Relaxed surfaces of Gd2PbZrO7 (Imma)

Miller indices refer to the conventional cell with roughly a = 7.6 Å, b = 7.5 Å, c = 10.7 Å. A slab's termination, or an adsorbate's site, needn't be the most stable one. Unless it was free, the lattice is the bulk crystal's, which may come from another functional.

A (011) slab (8 Gd, 28 O, 4 Pb and 4 Zr atoms), relaxed in r2SCAN with the first 19 atoms held:
44
Lattice="7.5389 0 0 -3.7255 6.554 0 0 0 27.6416" pbc="T T F"
Zr 0.045 2.167 11.745
Pb 3.815 2.167 11.745
Gd -1.817 5.444 11.745
Zr 1.952 5.444 11.745
O 7.24 0.174 12.24
O 4.056 0.097 12.293
O 5.733 2.98 12.293
O 0.303 2.281 13.821
O 1.98 5.163 13.821
O 3.635 2.271 13.889
O -1.815 5.443 14.036
Gd -1.817 3.25 14.811
Pb 1.953 3.25 14.811
Gd -3.679 6.527 14.811
Gd 0.09 6.527 14.811
O 5.721 1.058 15.585
O 0.271 4.229 15.732
O 1.925 1.337 15.8
O 3.602 4.22 15.8
O 7.502 0.033 7.777
O -1.806 3.205 7.788
O 1.933 3.272 8.117
Pb 5.821 1.162 8.472
Gd 3.831 4.344 8.675
Gd 1.769 1.166 8.873
Gd 0.078 4.202 8.911
O 4.013 1.845 9.475
O -1.708 5.516 9.476
O 1.751 5.849 9.576
O -0.201 2.04 9.693
O 3.552 4.219 11.037
O 1.895 1.388 11.185
O 0.415 4.141 11.22
O -3.583 6.472 17.114
O -1.842 3.352 17.152
O -0.01 6.5 17.155
Zr 1.931 0.951 17.84
Gd 5.739 1.048 17.753
Zr 3.941 4.405 17.841
Pb 0.003 4.385 17.934
O 3.371 2.426 18.282
O 0.361 2.268 18.397
O 2.021 5.121 18.396
O -1.881 5.48 18.745

A (010) slab (12 Gd, 42 O, 6 Pb and 6 Zr atoms), relaxed in r2SCAN with the first 34 atoms held:
66
Lattice="7.5827 0 0 0 10.6626 0 0 0 27.1605" pbc="T T F"
O 2.124 6.668 11.437
O 5.459 6.668 11.437
O 1.668 9.326 11.437
O 5.915 9.326 11.437
Pb 0 0 11.707
Gd 3.791 0 11.707
Gd 0 5.331 11.707
Pb 3.791 5.331 11.707
O 1.668 1.337 11.977
O 5.915 1.337 11.977
O 2.124 3.995 11.977
O 5.459 3.995 11.977
O 3.791 1.804 13.58
Zr 1.896 2.666 13.58
Zr 5.687 2.666 13.58
O 0 3.527 13.58
O 3.791 6.394 13.58
O 0 6.651 13.58
Gd 1.896 7.997 13.58
Gd 5.687 7.997 13.58
O 3.791 9.343 13.58
O 0 9.6 13.58
O 1.668 1.337 15.183
O 5.915 1.337 15.183
O 2.124 3.995 15.183
O 5.459 3.995 15.183
Pb 0 0 15.454
Gd 3.791 0 15.454
Gd 0 5.331 15.454
Pb 3.791 5.331 15.454
O 2.124 6.668 15.724
O 5.459 6.668 15.724
O 1.668 9.326 15.724
O 5.915 9.326 15.724
O 1.866 1.352 7.802
O 5.717 1.352 7.802
Pb 0 0.249 7.961
Gd 3.791 10.659 8.127
O 1.549 9.364 8.333
O 6.033 9.364 8.333
O 3.791 8.658 9.636
O 3.791 4.122 9.819
O 0 7.2 9.813
O 0 1.054 9.898
O 3.791 1.172 9.892
Gd 1.901 2.718 9.911
Gd 5.682 2.718 9.911
Zr 1.81 8.087 9.887
Zr 5.773 8.087 9.887
O 0 3.881 10
Gd 1.901 2.718 17.25
Gd 5.682 2.718 17.25
O 0 3.881 17.161
O 0 1.054 17.262
O 3.791 1.172 17.268
O 3.791 4.122 17.342
O 0 7.2 17.347
Zr 1.81 8.087 17.274
Zr 5.773 8.087 17.274
O 3.791 8.658 17.525
O 1.549 9.364 18.827
O 6.033 9.364 18.827
Gd 3.791 10.659 19.033
Pb 0 0.249 19.199
O 1.866 1.352 19.359
O 5.717 1.352 19.359

A (011) slab (8 Gd, 28 O, 4 Pb and 4 Zr atoms, net moment 0.6 μB), relaxed in r2SCAN with the first 19 atoms held:
44
Lattice="7.5389 0 0 -3.7255 6.554 0 0 0 26.1134" pbc="T T F"
O 1.897 1.354 11.198
O 0.39 4.16 11.25
O 3.574 4.236 11.198
Zr 0.045 2.167 11.745
Pb 3.815 2.167 11.745
Gd -1.817 5.444 11.745
Zr 1.952 5.444 11.745
O 7.24 0.174 12.24
O 4.056 0.097 12.293
O 5.733 2.98 12.293
O 0.303 2.281 13.821
O 1.98 5.163 13.821
O 3.635 2.271 13.889
O -1.815 5.443 14.036
Gd -1.817 3.25 14.811
Pb 1.953 3.25 14.811
Gd -3.679 6.527 14.811
Gd 0.09 6.527 14.811
O 5.721 1.058 15.585
O 7.498 0.024 7.782
O 3.836 0.062 7.791
O 5.655 3.189 7.791
O 1.917 3.271 8.194
Pb 5.739 1.047 8.425
Gd 1.846 1.104 8.753
Gd 3.766 4.403 8.753
Gd 0.088 4.335 8.854
O 4.116 1.991 9.597
O -1.82 5.445 9.571
O -0.287 2.037 9.707
O 1.901 5.797 9.707
O 0.307 4.208 15.765
O 1.777 1.222 15.889
O 3.629 4.405 15.889
O -1.88 3.351 17.191
O -0.029 6.532 17.191
Gd 5.552 1.156 17.823
Zr 1.994 1.01 17.912
Zr 3.921 4.321 17.912
Pb 0.059 4.352 17.964
O 0.207 1.828 18.284
O 2.326 5.47 18.284
O 3.414 2.4 18.522
O -2.299 5.724 18.547

A (101) slab (16 Gd, 56 O, 8 Pb and 8 Zr atoms, net moment 0.3 μB), relaxed in r2SCAN with the first 38 atoms held:
88
Lattice="7.5389 0 0 0.0908 13.0049 0 0 0 27.7389" pbc="T T F"
Pb 0 0 11.825
Gd 3.769 0 11.825
Zr 1.907 3.251 11.825
Pb 5.677 3.251 11.825
Gd 0.045 6.502 11.825
Pb 3.815 6.502 11.825
Pb 1.953 9.754 11.825
Zr 5.722 9.754 11.825
O 3.759 2.464 12.41
O 2.165 5.246 12.41
O 5.497 5.307 12.441
O 7.573 8.966 12.41
O 5.98 11.749 12.41
O 1.773 11.81 12.441
O 1.563 3.054 13.869
O 5.378 9.556 13.869
O 7.511 0.296 13.959
O 5.918 3.078 13.959
O 3.787 6.798 13.959
O 2.194 9.58 13.959
O 3.768 -0.001 14.151
O 7.583 6.502 14.151
Gd 3.77 2.159 14.915
Zr 7.54 2.159 14.915
Gd 1.908 5.41 14.915
Gd 5.678 5.41 14.915
Zr 3.816 8.662 14.915
Gd 7.585 8.662 14.915
Gd 1.954 11.913 14.915
Gd 5.723 11.913 14.915
O 3.772 4.319 15.68
O 7.587 10.822 15.68
O 1.623 1.241 15.871
O 0.029 4.023 15.871
O 5.437 7.743 15.871
O 3.844 10.525 15.871
O 5.977 1.264 15.961
O 2.253 7.767 15.961
O 5.572 5.328 7.821
O 3.809 2.344 7.868
O 2.076 5.355 7.891
O 7.558 8.791 7.895
O 5.839 11.762 7.869
O 0.033 2.178 8.244
O 3.84 8.647 8.238
Zr 3.844 4.338 8.482
Zr 7.391 10.676 8.627
Gd 5.661 7.425 8.746
Gd 1.912 7.56 8.748
Gd 5.683 1.068 8.767
Gd 7.476 4.358 8.785
Gd 1.997 1.422 8.954
Gd 4.017 10.724 8.96
O 1.697 10.139 9.624
O 3.78 12.957 9.6
O 5.371 3.454 9.742
O 3.841 6.095 9.745
O 7.564 6.485 9.652
O 0.199 12.575 9.662
O 2.353 3.458 9.847
O 6.027 9.958 9.832
O 5.865 1.171 11.214
O 2.145 7.742 11.193
O 1.641 1.268 11.327
O 0.059 4.001 11.281
O 5.436 7.783 11.288
O 3.881 10.527 11.325
O 5.72 5.432 17.316
O 1.856 5.482 17.274
O 0.076 8.568 17.286
O 3.79 1.869 17.622
O 2.186 12.034 17.587
O 5.42 12.092 17.666
Zr 5.707 1.149 17.9
Gd 3.75 4.392 17.895
Zr 1.818 7.49 17.934
Gd 0.077 10.763 17.929
Pb 1.783 1.156 18.002
Pb 7.559 4.477 18.017
Pb 5.779 7.496 18.012
Pb 3.826 10.661 17.996
O 3.742 6.868 18.544
O 7.458 0.285 18.57
O 6.043 3.03 18.566
O 2.138 9.497 18.586
O 1.654 3.197 18.673
O 5.549 9.561 18.669
O 0.097 6.525 18.925

A (301) slab (20 Gd, 70 O, 10 Pb and 10 Zr atoms), relaxed in r2SCAN with the first 41 atoms held:
110
Lattice="7.4933 0 0 3.7467 16.4372 0 0 0 27.5651" pbc="T T F"
Gd 1.873 2.157 11.683
Zr 5.62 2.157 11.683
Pb 3.747 10.375 11.683
Pb 7.493 10.375 11.683
O 9.367 11.409 11.928
O 4.017 3.397 12.212
O 7.223 3.397 12.212
O 5.62 13.807 12.497
O 9.367 14.279 12.609
O 3.476 5.998 12.828
O 7.764 5.998 12.828
Zr 1.873 7.344 12.913
Gd 5.62 7.344 12.913
Gd 3.747 15.563 12.913
Gd 7.493 15.563 12.913
O 3.476 8.69 12.998
O 7.764 8.69 12.998
O 1.873 0.409 13.217
O 5.62 0.881 13.329
O 4.017 11.291 13.614
O 7.223 11.291 13.614
O 1.873 3.279 13.898
Pb 3.747 4.313 14.143
Pb 7.493 4.313 14.143
Zr 5.62 12.532 14.143
Gd 9.367 12.532 14.143
O 5.62 5.347 14.388
O 4.017 13.772 14.671
O 7.223 13.772 14.671
O 1.873 7.745 14.956
O 5.62 8.217 15.068
O 7.764 16.374 15.288
O 10.97 16.374 15.288
Gd 1.873 1.282 15.373
Zr 5.62 1.282 15.373
Gd 3.747 9.501 15.373
Gd 7.493 9.501 15.373
O 4.017 2.628 15.457
O 7.223 2.628 15.457
O 9.367 10.784 15.677
O 5.62 11.256 15.789
O 4.121 1.659 7.88
O 7.119 1.659 7.88
O 5.62 10.009 7.865
Gd 1.873 3.028 8.13
Zr 5.62 3.223 8.094
O 3.859 4.236 8.071
O 7.381 4.236 8.071
Gd 3.916 11.364 8.381
Gd 7.324 11.364 8.381
O 9.367 12.24 8.426
O 5.62 12.885 8.433
O 3.607 7.054 8.772
O 7.633 7.054 8.772
O 9.367 15.366 8.869
Pb 3.856 0.074 9.181
Pb 7.384 0.074 9.181
Gd 5.62 8.189 9.191
O 1.873 0.919 9.266
Zr 1.873 7.961 9.257
O 3.3 9.564 9.681
O 7.94 9.564 9.681
O 5.62 3.511 10.026
O 1.873 3.827 10.136
Gd 3.762 5.237 10.321
Gd 7.478 5.237 10.321
Gd 9.367 13.415 10.409
Zr 5.62 13.534 10.414
O 3.99 14.816 10.435
O 7.25 14.816 10.435
O 4.05 12.148 10.493
O 7.19 12.148 10.493
O 5.62 6.443 10.785
O 1.873 6.823 10.835
O 4.007 0.954 11.1
O 7.233 0.954 11.1
O 5.62 9.364 11.299
O 3.449 5.301 16.013
O 7.791 5.301 16.013
O 9.367 13.626 16.361
Gd 5.62 6.387 16.63
Pb 3.728 14.725 16.717
Pb 7.512 14.725 16.717
Zr 1.873 6.374 16.794
O 5.62 15.747 16.899
O 3.544 7.65 17.266
O 7.696 7.65 17.266
O 5.62 1.823 17.374
O 1.873 2.13 17.397
O 3.771 10.362 17.559
O 7.469 10.362 17.559
Gd 9.367 11.729 17.663
Gd 3.731 3.487 17.786
Gd 7.509 3.487 17.786
Zr 5.62 11.613 17.807
O 5.62 4.649 17.926
O 4.09 12.931 17.861
O 7.15 12.931 17.861
O 1.873 4.937 18.205
O 7.888 15.864 18.465
O 10.845 15.864 18.465
Gd 1.873 0.613 18.896
Zr 5.62 0.831 19.032
Pb 3.905 8.829 19.008
Pb 7.335 8.829 19.008
O 5.62 7.536 19.155
O 3.845 1.856 19.468
O 7.395 1.856 19.468
O 5.62 10.266 19.476
O 9.367 9.405 19.572
